Relaxed point defects in Ba2ScInSe5 (Cmc21)

Each is one defect in a periodic cell, named by the atoms that it adds and removes. Nearby atoms may have rearranged, and its site needn't be the most stable one. Unless it was free, the lattice is the bulk crystal's, which may come from another functional.

Ba in place of one Se atom (Ba13In6Sc6Se29, charge -2), loosely relaxed in r2SCAN+rVV10:
54
Lattice="-6.2855 -9.3116 0 6.2855 -9.3116 0 0 0 13.2373" pbc="T T T"
Ba -2.082 -7.167 0.12
Ba 2.058 -7.184 0.121
Ba -0.075 -13.888 0.378
Se -1.878 -4.023 0.482
Se 2.048 -4.029 0.495
Ba -0.031 -17.408 0.557
Se 1.702 -11.374 0.949
Se -1.727 -11.18 1.219
Se 0.095 -1.239 2.194
Se 1.934 -15.61 2.296
Sc 0.047 -3.941 2.319
Se 4.279 -6.399 2.383
Sc 2.612 -13.13 2.499
Se -0.013 -6.606 2.505
Sc -2.533 -13.143 2.614
In 3.686 -9.685 2.833
In -3.632 -9.496 2.784
In 0.189 -9.925 2.916
Se 0.009 -12.835 3.966
Se -1.939 -3.568 4.299
Se 1.97 -3.627 4.351
Ba -0.007 -16.073 5.021
Ba -2.09 -6.867 4.978
Ba 2.06 -6.914 5.009
Se -4.192 -9.174 5.477
Se 4.204 -9.181 5.5
Se -0.039 -9.213 5.727
Ba -2.121 -11.478 6.475
Ba 2.107 -11.467 6.451
Ba 0.011 -2.06 6.464
Se -0.013 -5.38 7.097
Se -2.115 -14.703 7.191
Se 2.101 -14.68 7.16
Se -0.005 -17.513 8.327
Se -2.156 -8.232 8.304
Se 2.126 -8.228 8.334
Sc 0.001 -14.59 8.831
Sc -2.06 -5.289 8.808
Sc 1.992 -5.299 8.783
Se -0.028 -11.99 8.936
Se 4.305 -12.025 8.944
Se -4.257 -12.032 8.988
In -0.026 -8.238 9.747
In -4.227 -8.127 9.853
In 4.221 -8.119 9.865
Se 0.007 -5.733 10.705
Se 2.033 -14.943 10.847
Se -1.929 -14.969 10.91
Ba 2.18 -11.694 11.176
Ba -2.183 -11.71 11.32
Ba 0.022 -2.566 11.63
Se -4.137 -9.397 12.041
Se -0.016 -9.379 11.979
Se 4.115 -9.43 12.034

Ba in place of one Se atom (Ba13In6Sc6Se29, charge +3, atomic moments summing to 0.5 μB), loosely relaxed in r2SCAN+rVV10:
54
Lattice="-6.2855 -9.3116 0 6.2855 -9.3116 0 0 0 13.2373" pbc="T T T"
Ba -0.001 -16.317 0.003
Ba -2.039 -7.045 0.053
Ba 2.033 -7.046 0.058
Se 0.001 -13.114 0.387
Se -2.085 -3.839 0.428
Se 2.091 -3.839 0.429
Se -2.081 -10.253 1.726
Se 2.087 -10.262 1.726
Se 0.009 -1.017 1.695
Sc -2.065 -13.203 2.1
Sc 2.072 -13.203 2.101
Sc 0.004 -3.958 2.125
Se -4.152 -6.487 2.343
Se 4.145 -6.485 2.344
Se -0.006 -6.532 2.476
In -4.196 -10.37 3.184
In 4.207 -10.378 3.174
In 0.003 -10.223 3.264
Se 0.004 -12.804 4.021
Se -2.152 -3.598 4.021
Se 2.164 -3.594 4.021
Ba -0.002 -15.942 4.573
Ba -2.139 -6.849 4.906
Ba 2.132 -6.845 4.901
Se -4.24 -9.28 5.477
Se 4.232 -9.279 5.459
Se 0.001 -9.22 5.578
Ba 0.007 -2.692 6.29
Ba -2.081 -11.601 6.53
Ba 2.091 -11.602 6.531
Se -0.001 -5.673 7.115
Se -1.914 -14.943 7.194
Se 1.911 -14.942 7.195
Ba -0.025 -17.832 7.585
Se -2.168 -8.323 8.396
Se 2.167 -8.342 8.396
Sc -2.074 -5.372 8.833
Sc 2.073 -5.373 8.834
Se -4.246 -12.078 8.901
Se 4.264 -12.069 8.903
Sc -0.002 -14.345 8.967
Se 0.007 -11.851 9.027
In -0.002 -8.341 9.858
In -3.983 -8.211 10.199
In 3.968 -8.226 10.216
Se 0 -5.767 10.677
Se -2.108 -14.99 10.769
Se 2.1 -14.977 10.766
Ba -2.125 -11.732 11.536
Ba 2.132 -11.731 11.54
Ba 0.006 -2.518 11.51
Se -0.002 -9.376 12.146
Se -4.211 -9.404 12.348
Se 4.208 -9.409 12.366

Ba in place of one Se atom (Ba13In6Sc6Se29, charge +1, atomic moments summing to 0.6 μB), loosely relaxed in r2SCAN+rVV10:
54
Lattice="-6.2855 -9.3116 0 6.2855 -9.3116 0 0 0 13.2373" pbc="T T T"
Ba -0.001 -16.333 0.002
Se 0 -13.114 0.395
Se -2.075 -3.822 0.437
Se 2.079 -3.822 0.438
Se -2.056 -10.28 1.712
Se 2.054 -10.287 1.705
Se 0.009 -1.014 1.686
Sc -2.075 -13.205 2.09
Sc 2.077 -13.206 2.089
Sc 0.003 -3.983 2.123
Se -4.119 -6.489 2.334
Se 4.114 -6.487 2.335
Se -0.007 -6.557 2.455
In -4.181 -10.415 3.143
In 4.186 -10.423 3.124
In 0.002 -10.247 3.275
Se 0.004 -12.821 4.038
Se -2.149 -3.616 4.041
Se 2.16 -3.614 4.042
Ba -0.001 -15.945 4.51
Ba 2.114 -6.848 4.945
Ba -2.121 -6.851 4.953
Se -4.179 -9.308 5.411
Se 4.171 -9.307 5.385
Se 0.004 -9.24 5.585
Ba 0.006 -2.693 6.357
Ba -2.08 -11.598 6.586
Ba 2.091 -11.603 6.587
Se 0 -5.674 7.14
Se -1.905 -14.921 7.181
Se 1.894 -14.928 7.186
Ba -0.033 -17.735 7.4
Se -2.21 -8.295 8.502
Se 2.227 -8.308 8.505
Se -4.24 -12.122 8.911
Se 4.256 -12.116 8.915
Sc -2.116 -5.45 8.889
Sc 2.116 -5.447 8.89
Se 0.007 -11.892 9.047
Sc -0.01 -14.412 9.067
In 0.006 -8.318 9.838
In -4.423 -8.238 10.106
In 4.426 -8.234 10.134
Se 0 -5.732 10.71
Se -2.137 -14.917 10.825
Se 2.125 -14.921 10.814
Ba -2.142 -11.671 11.511
Ba 2.151 -11.676 11.512
Ba 0.005 -2.402 11.506
Se 0.001 -9.364 12.143
Se -4.165 -9.357 12.379
Se 4.162 -9.362 12.397
Ba -2.052 -7.041 13.191
Ba 2.046 -7.042 13.196

Ba in place of one Se atom (Ba13In6Sc6Se29, charge -1, atomic moments summing to 0.6 μB), loosely relaxed in r2SCAN+rVV10:
54
Lattice="-6.2855 -9.3116 0 6.2855 -9.3116 0 0 0 13.2373" pbc="T T T"
Ba -2.144 -7.126 0.104
Ba -0.17 -13.906 0.379
Se -1.852 -3.991 0.487
Se 2.137 -3.963 0.523
Ba -0.01 -17.404 0.627
Se 1.538 -11.38 0.811
Se -1.817 -10.972 1.467
Se -0.003 -1.327 2.156
Se 1.906 -15.434 2.263
Sc 0.055 -4.029 2.346
Sc 2.668 -12.983 2.446
Se 4.206 -6.462 2.404
Se 0.003 -6.723 2.454
Sc -2.528 -13.162 2.676
In -3.813 -9.402 2.665
In 0.315 -10.183 2.981
In 3.764 -10.18 3.231
Se -0.02 -12.842 3.987
Se -1.88 -3.643 4.344
Se 1.944 -3.702 4.362
Ba 0.028 -16.064 4.997
Ba 2.085 -6.945 5.011
Ba -2.093 -6.848 4.957
Se -4.147 -9.213 5.339
Se -0.05 -9.275 5.52
Se 4.283 -9.154 5.629
Ba -2.138 -11.491 6.47
Ba 2.124 -11.479 6.474
Ba 0.074 -2.078 6.496
Se 2.105 -14.668 7.15
Se 0.019 -5.404 7.108
Se -2.099 -14.706 7.151
Se 0.012 -17.495 8.31
Se -2.157 -8.188 8.285
Se 2.136 -8.236 8.356
Sc -0.006 -14.574 8.812
Sc -2.023 -5.276 8.785
Sc 2.063 -5.28 8.805
Se -0.055 -11.971 8.911
Se 4.341 -12.01 8.923
Se -4.208 -12.014 9.012
In -0.037 -8.188 9.745
In -4.225 -8.084 9.848
In 4.251 -8.139 9.862
Se 0.006 -5.689 10.703
Se -2.02 -14.951 10.834
Se 1.991 -14.911 10.851
Ba 2.175 -11.632 11.095
Ba -2.157 -11.654 11.373
Ba 0.032 -2.536 11.619
Se -4.153 -9.364 12.024
Se -0.04 -9.324 11.972
Se 4.135 -9.397 12.053
Ba 2.049 -7.1 13.235

Ba in place of one Sc atom (Ba13In6Sc5Se30, charge -1), relaxed in r2SCAN+rVV10:
54
Lattice="-6.2855 -9.3116 0 6.2855 -9.3116 0 0 0 13.2373" pbc="T T T"
Se 0.002 -13.214 0.435
Se -2.093 -3.896 0.465
Se 2.1 -3.895 0.467
Se 0.007 -0.995 1.643
Se -2.099 -10.32 1.689
Se 2.111 -10.318 1.693
Sc -2.096 -13.276 2.18
Sc 2.105 -13.277 2.178
Sc 0.004 -3.951 2.174
Se -4.211 -6.545 2.417
Se -0.004 -6.53 2.401
Se 4.207 -6.546 2.413
In -4.213 -10.311 3.196
In 0.004 -10.317 3.197
In 4.225 -10.312 3.197
Se -2.077 -3.524 4.045
Se 2.082 -3.522 4.045
Se 0.004 -12.835 4.063
Ba -2.072 -6.83 4.874
Ba 2.069 -6.827 4.872
Ba 0.001 -16.041 4.988
Se -4.225 -9.208 5.457
Se 0.003 -9.235 5.466
Se 4.233 -9.205 5.457
Ba -2.14 -11.46 6.595
Ba 2.149 -11.457 6.594
Ba 0.005 -2.235 6.632
Se -2.334 -14.666 6.91
Se 2.334 -14.665 6.914
Se 0 -5.434 7.015
Se -2.125 -8.267 8.274
Se 2.128 -8.27 8.278
Se 0.004 -17.809 8.354
Sc -2.022 -5.398 8.783
Sc 2.023 -5.398 8.779
Ba -0.004 -14.537 8.924
Se -4.17 -12.096 9.046
Se 4.184 -12.095 9.047
Se 0.008 -11.447 9.047
In 0.001 -8.671 9.738
In -4.165 -8.306 9.857
In 4.171 -8.306 9.858
Se 0.001 -5.892 10.625
Se -3.904 -5.835 10.864
Se 3.898 -5.835 10.864
Ba 0.006 -2.595 11.506
Ba -2.115 -11.787 11.581
Ba 2.122 -11.789 11.581
Se -4.218 -9.433 12.119
Se 4.218 -9.431 12.121
Se 0 -9.398 12.184
Ba 0.006 -16.427 13.23
Ba -2.07 -7.134 13.234
Ba 2.063 -7.133 13.235

Ba in place of one In atom (Ba13In5Sc6Se30, charge -1), loosely relaxed in r2SCAN+rVV10:
54
Lattice="-6.2855 -9.3116 0 6.2855 -9.3116 0 0 0 13.2373" pbc="T T T"
Ba -0.002 -16.392 0.037
Se -2.038 -4.053 0.429
Se 2.036 -4.056 0.43
Se 0.001 -13.176 0.479
Se -2.473 -10.506 1.436
Se 2.476 -10.5 1.441
Se 0.003 -1.051 1.642
Sc -2.105 -13.261 2.207
Sc 2.102 -13.257 2.208
Sc -0.001 -4.002 2.15
Se -4.17 -6.554 2.441
Se -0.003 -6.626 2.447
Se 4.163 -6.558 2.443
Ba -0.001 -9.819 2.945
In -4.261 -10.365 3.197
In 4.267 -10.364 3.199
Se 0.002 -12.836 4.067
Se -2.055 -3.579 4.088
Se 2.061 -3.58 4.086
Ba -0.002 -16.042 4.918
Ba -2.093 -6.79 5.037
Ba 2.09 -6.79 5.037
Se -4.197 -9.232 5.445
Se 4.201 -9.232 5.446
Se 0.003 -9.117 5.882
Ba -2.064 -11.486 6.6
Ba 2.071 -11.488 6.6
Ba 0.001 -2.196 6.625
Se -2.098 -14.697 7.11
Se 2.096 -14.699 7.111
Se 0 -5.37 7.125
Se -0.003 -17.528 8.223
Se -2.138 -8.277 8.336
Se 2.134 -8.276 8.338
Sc -0.002 -14.628 8.832
Sc -2.099 -5.333 8.834
Sc 2.095 -5.333 8.833
Se -4.184 -12.057 9.046
Se 4.194 -12.058 9.048
Se 0.006 -12.045 9.078
In -4.25 -8.259 9.804
In -0.003 -8.348 9.803
In 4.246 -8.259 9.804
Se -2.073 -15.052 10.724
Se 2.072 -15.052 10.725
Se -0.002 -5.819 10.698
Ba -2.135 -11.835 11.581
Ba 2.139 -11.835 11.584
Ba 0.002 -2.562 11.564
Se -4.27 -9.387 12.033
Se 4.265 -9.388 12.031
Se -0.003 -9.434 12.101
Ba -2.136 -7.189 13.216
Ba 2.132 -7.192 13.219

Sc in place of one Se atom (Ba12In6Sc7Se29, charge +1), loosely relaxed in r2SCAN+rVV10:
54
Lattice="-6.2855 -9.3116 0 6.2855 -9.3116 0 0 0 13.2373" pbc="T T T"
Se 0.003 -13.092 0.47
Se -2.045 -3.82 0.473
Se 2.046 -3.81 0.479
Se -2.157 -10.227 1.818
Se 2.172 -10.224 1.817
Se 0.005 -0.857 1.793
Sc -2.121 -13.16 2.129
Sc 2.128 -13.167 2.126
Sc 0.003 -3.973 2.189
Se -4.063 -6.466 2.293
Se 4.058 -6.458 2.299
Se -0.012 -6.534 2.463
In 0.008 -10.247 3.242
In -4.251 -10.295 3.361
In 4.262 -10.3 3.356
Se 0.008 -12.803 4.066
Se -2.124 -3.53 4.126
Se 2.132 -3.53 4.127
Ba 0.001 -15.964 4.341
Ba -2.127 -6.854 4.98
Ba 2.12 -6.85 4.968
Se 0.008 -9.245 5.552
Se -4.358 -9.201 5.715
Se 4.368 -9.186 5.705
Ba -2.077 -11.583 6.623
Ba 2.089 -11.588 6.631
Ba 0.005 -2.544 6.605
Se -1.815 -15.029 7.138
Se 0.001 -5.609 7.107
Se 1.775 -15.059 7.157
Sc -0.008 -17.201 7.295
Se -2.06 -8.334 8.396
Se 2.116 -8.321 8.408
Sc -2.078 -5.574 8.901
Sc 2.077 -5.549 8.898
Se 4.173 -12.254 8.972
Se -4.166 -12.238 8.974
Sc -0.045 -14.424 9.119
Se 0.003 -11.901 9.07
In -4.51 -8.514 9.574
In 4.536 -8.358 9.661
In 0.023 -8.417 9.877
Se 2.057 -15.091 10.694
Se -0.003 -5.791 10.713
Se -2.119 -15.02 10.756
Ba 2.158 -11.762 11.54
Ba -0.001 -2.456 11.497
Ba -2.151 -11.735 11.552
Se -4.212 -9.343 12.031
Se 4.2 -9.334 12.046
Se 0.008 -9.424 12.198
Ba 0 -16.368 13.132
Ba -2.086 -7.087 13.122
Ba 2.074 -7.079 13.143

Sc in place of one Se atom (Ba12In6Sc7Se29, charge +3), relaxed in r2SCAN+rVV10:
54
Lattice="-6.2855 -9.3116 0 6.2855 -9.3116 0 0 0 13.2373" pbc="T T T"
Se -0.001 -13.06 0.449
Se -2.049 -3.799 0.454
Se 2.053 -3.801 0.456
Se -2.164 -10.184 1.837
Se 2.163 -10.188 1.834
Se 0.005 -0.863 1.791
Sc -2.117 -13.124 2.108
Sc 2.121 -13.125 2.107
Sc 0.003 -3.954 2.166
Se -4.048 -6.426 2.274
Se 4.04 -6.425 2.277
Se -0.007 -6.521 2.451
In 4.265 -10.317 3.343
In 0 -10.212 3.265
In -4.264 -10.316 3.353
Se 0.008 -12.78 4.054
Se -2.131 -3.535 4.116
Se 2.14 -3.537 4.119
Ba -0.001 -15.919 4.253
Ba -2.133 -6.864 4.914
Ba 2.121 -6.866 4.908
Se -0.003 -9.231 5.594
Se -4.401 -9.183 5.713
Se 4.395 -9.178 5.698
Ba 0.002 -2.618 6.547
Ba -2.078 -11.608 6.586
Ba 2.088 -11.598 6.596
Sc -0.014 -17.168 7.105
Se 0 -5.709 7.115
Se -1.782 -15.114 7.161
Se 1.767 -15.135 7.179
Se -2.214 -8.406 8.454
Se 2.219 -8.428 8.452
Se -4.162 -12.292 8.939
Se 4.177 -12.28 8.945
Sc -2.03 -5.554 8.885
Sc 2.045 -5.557 8.882
Se 0.004 -11.909 9.042
Sc -0.014 -14.417 9.098
In -4.489 -8.257 9.843
In 4.51 -8.288 9.835
In 0.003 -8.475 9.87
Se -2.09 -15.058 10.742
Se 2.083 -15.036 10.735
Se 0.004 -5.847 10.687
Ba -2.154 -11.733 11.53
Ba 2.159 -11.726 11.533
Ba 0.006 -2.533 11.465
Se -4.272 -9.361 12.107
Se 4.276 -9.363 12.11
Se -0.004 -9.433 12.202
Ba -0.001 -16.314 13.209
Ba -2.062 -7.074 13.164
Ba 2.06 -7.08 13.165

Sc in place of one Se atom (Ba12In6Sc7Se29, charge +5), relaxed in r2SCAN+rVV10:
54
Lattice="-6.2855 -9.3116 0 6.2855 -9.3116 0 0 0 13.2373" pbc="T T T"
Ba -0.003 -16.532 0.036
Se -1.993 -3.916 0.43
Se 1.999 -3.915 0.427
Se 0.004 -13.289 0.691
Sc 0.013 -10.82 0.795
Se 0.003 -1.055 1.699
Se -2.081 -10.29 2.046
Se 2.102 -10.275 2.047
Sc -2.449 -13.334 2.156
Sc 2.458 -13.344 2.159
Sc 0.006 -3.931 2.21
Se -0.01 -6.692 2.454
Se -4.171 -6.507 2.488
Se 4.163 -6.502 2.487
In 0.005 -9.167 3.339
In -4.388 -10.281 3.42
In 4.397 -10.29 3.427
Se -2.04 -3.553 4.096
Se 2.048 -3.547 4.095
Ba -0.004 -16.126 5.026
Ba -2.143 -6.753 5.123
Ba 2.137 -6.749 5.118
Se -4.208 -9.204 5.632
Se 4.212 -9.204 5.635
Se 0.001 -9.232 5.775
Ba -2.142 -11.504 6.745
Ba 2.147 -11.504 6.746
Ba 0.004 -2.264 6.718
Se -2.057 -14.702 7.117
Se 2.051 -14.701 7.118
Se -0.002 -5.483 7.199
Se -0.003 -17.67 8.414
Se -2.197 -8.355 8.357
Se 2.188 -8.353 8.359
Sc -0.005 -14.718 8.862
Sc -2.141 -5.426 8.863
Sc 2.133 -5.427 8.865
Se -4.227 -12.147 9.046
Se 4.238 -12.146 9.043
Se 0.004 -12.107 9.06
In -0.006 -8.211 9.649
In -4.234 -8.383 9.965
In 4.226 -8.383 9.963
Se -2.08 -15.139 10.774
Se 2.074 -15.139 10.775
Se -0.005 -5.848 10.782
Ba 2.203 -11.954 11.348
Ba -2.195 -11.954 11.351
Ba 0.002 -2.477 11.482
Se 0.001 -9.479 11.957
Se -4.135 -9.493 12.23
Se 4.133 -9.491 12.229
Ba -2.131 -7.127 13.169
Ba 2.125 -7.122 13.171

Sc in place of one Se atom (Ba12In6Sc7Se29, charge -1), loosely relaxed in r2SCAN+rVV10:
54
Lattice="-6.2855 -9.3116 0 6.2855 -9.3116 0 0 0 13.2373" pbc="T T T"
Se 0.041 -13.194 0.437
Se 2.06 -3.882 0.438
Se -2.039 -3.86 0.467
Se -2.064 -10.428 1.565
Se 2.168 -10.253 1.76
Se 0.054 -1.022 1.76
Sc 2.131 -13.195 2.093
Sc -2.156 -13.158 2.156
Sc 0.066 -3.899 2.221
Se -4.055 -6.49 2.257
Se 4.114 -6.504 2.309
Se -0.034 -6.517 2.463
In -0.038 -10.306 3.117
In 4.286 -10.342 3.263
In -4.065 -9.842 3.418
Se 0.012 -12.857 4.039
Se -2.149 -3.56 4.127
Se 2.149 -3.46 4.106
Ba 0.075 -16.085 4.36
Ba 2.086 -6.794 4.921
Ba -2.218 -6.955 5.027
Se -0.05 -9.284 5.438
Se 4.259 -9.195 5.592
Se -4.567 -9.199 6.443
Ba -2.156 -11.574 6.596
Ba 2.043 -11.566 6.596
Ba -0.049 -2.534 6.551
Se -1.83 -14.966 7.127
Se 1.839 -14.903 7.123
Se -0.017 -5.622 7.109
Sc -0.195 -17.151 7.339
Se 2.045 -8.352 8.353
Se -2.157 -8.252 8.47
Sc 2.132 -5.568 8.903
Sc -2.066 -5.503 8.901
Se -4.18 -12.294 8.993
Se 4.17 -12.169 8.979
Sc 0.08 -14.472 9.13
Se -0.01 -11.914 9.061
In 4.478 -8.805 9.544
In -4.666 -8.125 9.621
In -0.016 -8.366 9.85
Se -2.038 -15.139 10.691
Se 0.044 -5.768 10.731
Se 2.198 -14.919 10.803
Ba -2.133 -11.794 11.548
Ba 0.015 -2.465 11.54
Ba 2.145 -11.744 11.572
Se -4.202 -9.317 11.916
Se 0.016 -9.412 12.144
Se 4.189 -9.377 12.052
Ba 0.001 -16.432 13.118
Ba -2.062 -7.112 13.125
Ba 2.095 -7.105 13.157

Sc in place of one Se atom (Ba12In6Sc7Se29, charge -3), loosely relaxed in r2SCAN+rVV10:
54
Lattice="-6.2855 -9.3116 0 6.2855 -9.3116 0 0 0 13.2373" pbc="T T T"
Se -0.019 -13.278 0.411
Se 2.101 -3.988 0.399
Se -2.056 -3.911 0.436
Se -2.14 -10.435 1.54
Se 2.039 -10.454 1.576
Se 0.159 -1.205 1.584
Sc -2.159 -13.179 2.12
Sc 2.158 -13.157 2.12
Sc 0.013 -3.833 2.229
Se -4.094 -6.51 2.267
Se 4.123 -6.511 2.304
Se -0.004 -6.528 2.474
In -0.06 -10.373 3.028
In 4.268 -9.834 3.161
In -4.145 -9.875 3.349
Se -0.018 -12.894 4.052
Se -2.144 -3.46 4.059
Se 2.163 -3.504 4.109
Ba 0.055 -16.186 4.413
Ba 2.161 -6.886 4.95
Ba -2.184 -6.867 4.978
Se -0.061 -9.297 5.349
Se 4.289 -9.205 6.101
Ba 2.07 -11.539 6.541
Se -4.585 -9.152 6.491
Ba -0.043 -2.503 6.47
Ba -2.175 -11.535 6.575
Se -1.803 -14.904 7.131
Se 1.941 -14.797 7.108
Se 0.034 -5.607 7.101
Sc -0.311 -17.191 7.46
Se 2.03 -8.348 8.439
Se -2.16 -8.181 8.444
Sc 2.185 -5.559 8.92
Sc -2.052 -5.451 8.88
Se -4.17 -12.288 8.995
Se 4.193 -12.115 9.012
Se 0 -11.894 9.04
Sc 0.148 -14.456 9.101
In 4.463 -8.989 9.6
In -4.668 -8.077 9.604
In -0.061 -8.297 9.873
Se -1.984 -15.16 10.677
Se 2.245 -14.887 10.809
Se 0.055 -5.734 10.755
Ba -2.131 -11.837 11.551
Ba 2.096 -11.752 11.614
Ba 0.048 -2.469 11.602
Se -4.166 -9.305 11.861
Se -0.043 -9.409 12.128
Se 4.16 -9.428 12.143
Ba 0.004 -16.483 13.122
Ba 2.077 -7.168 13.188
Ba -2.065 -7.12 13.17

Sc in place of one Se atom (Ba12In6Sc7Se29, charge +2, atomic moments summing to 0.7 μB), relaxed in r2SCAN+rVV10:
54
Lattice="-6.2855 -9.3116 0 6.2855 -9.3116 0 0 0 13.2373" pbc="T T T"
Se 0.001 -13.079 0.46
Se -2.046 -3.812 0.464
Se 2.05 -3.81 0.469
Se -2.163 -10.21 1.824
Se 2.168 -10.211 1.827
Se 0.007 -0.85 1.796
Sc 2.126 -13.15 2.119
Sc -2.119 -13.147 2.121
Sc 0.002 -3.973 2.181
Se -4.055 -6.45 2.287
Se 4.05 -6.446 2.291
Se -0.008 -6.534 2.456
In 0.002 -10.236 3.252
In -4.256 -10.305 3.36
In 4.265 -10.305 3.354
Se 0.008 -12.797 4.061
Se -2.124 -3.532 4.121
Se 2.132 -3.534 4.121
Ba 0 -15.955 4.3
Ba -2.128 -6.861 4.948
Ba 2.121 -6.863 4.94
Se 0 -9.243 5.571
Se -4.375 -9.194 5.72
Se 4.378 -9.187 5.71
Ba -2.082 -11.595 6.605
Ba 2.092 -11.591 6.615
Ba 0.004 -2.583 6.574
Se 0.001 -5.662 7.112
Sc -0.008 -17.184 7.222
Se -1.794 -15.066 7.152
Se 1.78 -15.081 7.162
Se -2.15 -8.367 8.42
Se 2.155 -8.38 8.418
Sc -2.058 -5.555 8.892
Sc 2.064 -5.55 8.887
Se -4.165 -12.266 8.957
Se 4.178 -12.263 8.96
Sc -0.016 -14.406 9.103
Se 0.003 -11.893 9.058
In -4.517 -8.326 9.719
In 4.517 -8.328 9.733
In 0.003 -8.443 9.869
Se -2.09 -15.058 10.736
Se 2.077 -15.054 10.721
Se 0.002 -5.821 10.699
Ba -2.155 -11.739 11.542
Ba 2.16 -11.741 11.541
Ba 0.004 -2.501 11.485
Se 4.242 -9.351 12.063
Se -4.243 -9.348 12.052
Se -0.001 -9.431 12.196
Ba -2.073 -7.083 13.145
Ba 0 -16.343 13.18
Ba 2.069 -7.085 13.15

Sc in place of one Se atom (Ba12In6Sc7Se29, charge +4, atomic moments summing to 0.7 μB), relaxed in r2SCAN+rVV10:
54
Lattice="-6.2855 -9.3116 0 6.2855 -9.3116 0 0 0 13.2373" pbc="T T T"
Ba -0.002 -16.494 0.069
Se -1.962 -3.983 0.397
Se 1.961 -3.993 0.392
Se 0.002 -13.26 0.75
Sc 0.005 -10.755 0.931
Se 0.003 -1.037 1.702
Se -2.326 -10.443 1.839
Se 2.32 -10.435 1.874
Sc -2.486 -13.3 2.133
Sc 2.491 -13.301 2.139
Sc 0.002 -3.955 2.214
Se -0.004 -6.641 2.493
Se -4.16 -6.491 2.499
Se 4.154 -6.492 2.499
In -0.005 -9.221 3.249
In -4.382 -10.301 3.407
In 4.396 -10.304 3.414
Se -2.021 -3.571 4.115
Se 2.031 -3.568 4.111
Ba -0.002 -16.121 5.015
Ba -2.136 -6.76 5.121
Ba 2.134 -6.761 5.116
Se -4.212 -9.211 5.622
Se 4.221 -9.211 5.628
Se 0.002 -9.247 5.714
Ba 0.006 -2.265 6.719
Ba -2.14 -11.484 6.76
Ba 2.147 -11.484 6.759
Se -2.057 -14.687 7.125
Se 2.054 -14.686 7.126
Se 0 -5.477 7.211
Se -0.002 -17.629 8.381
Se -2.179 -8.341 8.357
Se 2.172 -8.341 8.358
Sc -0.004 -14.692 8.875
Sc -2.137 -5.405 8.878
Sc 2.132 -5.405 8.878
Se -4.218 -12.129 9.069
Se 0.005 -12.084 9.092
Se 4.23 -12.128 9.066
In -0.004 -8.228 9.691
In -4.239 -8.35 9.936
In 4.233 -8.353 9.936
Se -2.081 -15.122 10.779
Se 2.078 -15.121 10.78
Se -0.002 -5.856 10.789
Ba -2.192 -11.935 11.422
Ba 2.199 -11.934 11.419
Ba 0.003 -2.477 11.499
Se -0.001 -9.482 12.007
Se -4.169 -9.464 12.19
Se 4.168 -9.466 12.191
Ba -2.127 -7.166 13.214
Ba 2.123 -7.17 13.216

Sc in place of one Se atom (Ba12In6Sc7Se29, charge -2, atomic moments summing to 0.7 μB), loosely relaxed in r2SCAN+rVV10:
54
Lattice="-6.2855 -9.3116 0 6.2855 -9.3116 0 0 0 13.2373" pbc="T T T"
Se 0.053 -13.215 0.429
Se 2.068 -3.876 0.441
Se -2.041 -3.854 0.466
Se -2.018 -10.452 1.521
Se 2.178 -10.254 1.759
Se 0.049 -1.003 1.78
Sc 2.132 -13.192 2.101
Sc -2.138 -13.147 2.152
Sc 0.067 -3.89 2.218
Se -4.067 -6.479 2.268
Se 4.113 -6.498 2.301
Se -0.039 -6.51 2.456
In -0.03 -10.313 3.108
In 4.284 -10.323 3.285
In -4.018 -9.815 3.394
Se 0.018 -12.857 4.05
Se -2.144 -3.556 4.114
Se 2.146 -3.441 4.083
Ba 0.052 -16.083 4.391
Ba 2.082 -6.781 4.92
Ba -2.227 -6.97 5.042
Se -0.038 -9.285 5.423
Se 4.254 -9.183 5.606
Se -4.579 -9.201 6.363
Ba -0.052 -2.509 6.548
Ba 2.043 -11.571 6.616
Ba -2.17 -11.549 6.615
Se -1.898 -14.937 7.091
Se 1.871 -14.894 7.134
Se -0.029 -5.609 7.091
Sc -0.149 -17.096 7.431
Se 2.055 -8.337 8.347
Se -2.146 -8.281 8.458
Sc -2.099 -5.519 8.874
Sc 2.163 -5.549 8.866
Se -4.2 -12.266 8.997
Se 4.173 -12.171 8.991
Se -0.02 -11.924 9.025
Sc 0.032 -14.556 9.142
In 4.486 -8.781 9.572
In -4.649 -8.228 9.652
In -0.009 -8.369 9.833
Se -2.1 -15.114 10.745
Se 0.033 -5.772 10.713
Se 2.195 -14.958 10.824
Ba -2.111 -11.8 11.527
Ba 2.127 -11.773 11.541
Ba 0.017 -2.471 11.539
Se -4.178 -9.348 11.997
Se 0.028 -9.41 12.132
Se 4.175 -9.389 12.068
Ba 0.004 -16.438 13.112
Ba -2.057 -7.108 13.121
Ba 2.085 -7.096 13.143

Sc in place of one Se atom (Ba12In6Sc7Se29, charge -4, atomic moments summing to 0.6 μB), relaxed in r2SCAN+rVV10:
54
Lattice="-6.2855 -9.3116 0 6.2855 -9.3116 0 0 0 13.2373" pbc="T T T"
Se -0.009 -13.259 0.421
Se 2.11 -3.994 0.384
Se -2.049 -3.906 0.428
Se -2.131 -10.439 1.527
Se 2.056 -10.439 1.599
Se 0.192 -1.216 1.567
Sc -2.158 -13.175 2.119
Sc 2.173 -13.15 2.126
Sc 0.024 -3.836 2.225
Se -4.094 -6.502 2.271
Se 4.123 -6.506 2.294
Se 0.002 -6.529 2.467
In -0.06 -10.366 3.028
In 4.315 -9.811 3.154
In -4.13 -9.87 3.348
Se -0.017 -12.889 4.056
Se -2.133 -3.463 4.057
Se 2.168 -3.499 4.105
Ba 0.05 -16.171 4.425
Ba 2.156 -6.859 4.969
Ba -2.181 -6.843 4.995
Se -0.061 -9.298 5.35
Se 4.267 -9.202 6.112
Se -4.596 -9.154 6.458
Ba -0.052 -2.508 6.484
Ba 2.07 -11.556 6.555
Ba -2.182 -11.541 6.594
Se -1.835 -14.904 7.142
Se 1.924 -14.812 7.103
Se 0.019 -5.605 7.082
Sc -0.315 -17.182 7.47
Se -2.157 -8.214 8.441
Se 2.024 -8.361 8.453
Sc 2.176 -5.56 8.906
Sc -2.073 -5.469 8.867
Se -4.183 -12.273 8.997
Se 4.187 -12.117 9.028
Se 0 -11.891 9.028
Sc 0.133 -14.473 9.11
In 4.465 -8.998 9.606
In -4.668 -8.09 9.6
In -0.068 -8.294 9.882
Se -1.998 -15.16 10.707
Se 2.218 -14.9 10.837
Se 0.041 -5.741 10.759
Ba -2.125 -11.853 11.536
Ba 2.097 -11.766 11.61
Ba 0.054 -2.483 11.596
Se -4.16 -9.313 11.865
Se -0.04 -9.416 12.134
Se 4.17 -9.438 12.152
Ba 0.013 -16.454 13.092
Ba 2.087 -7.152 13.146
Ba -2.067 -7.105 13.145
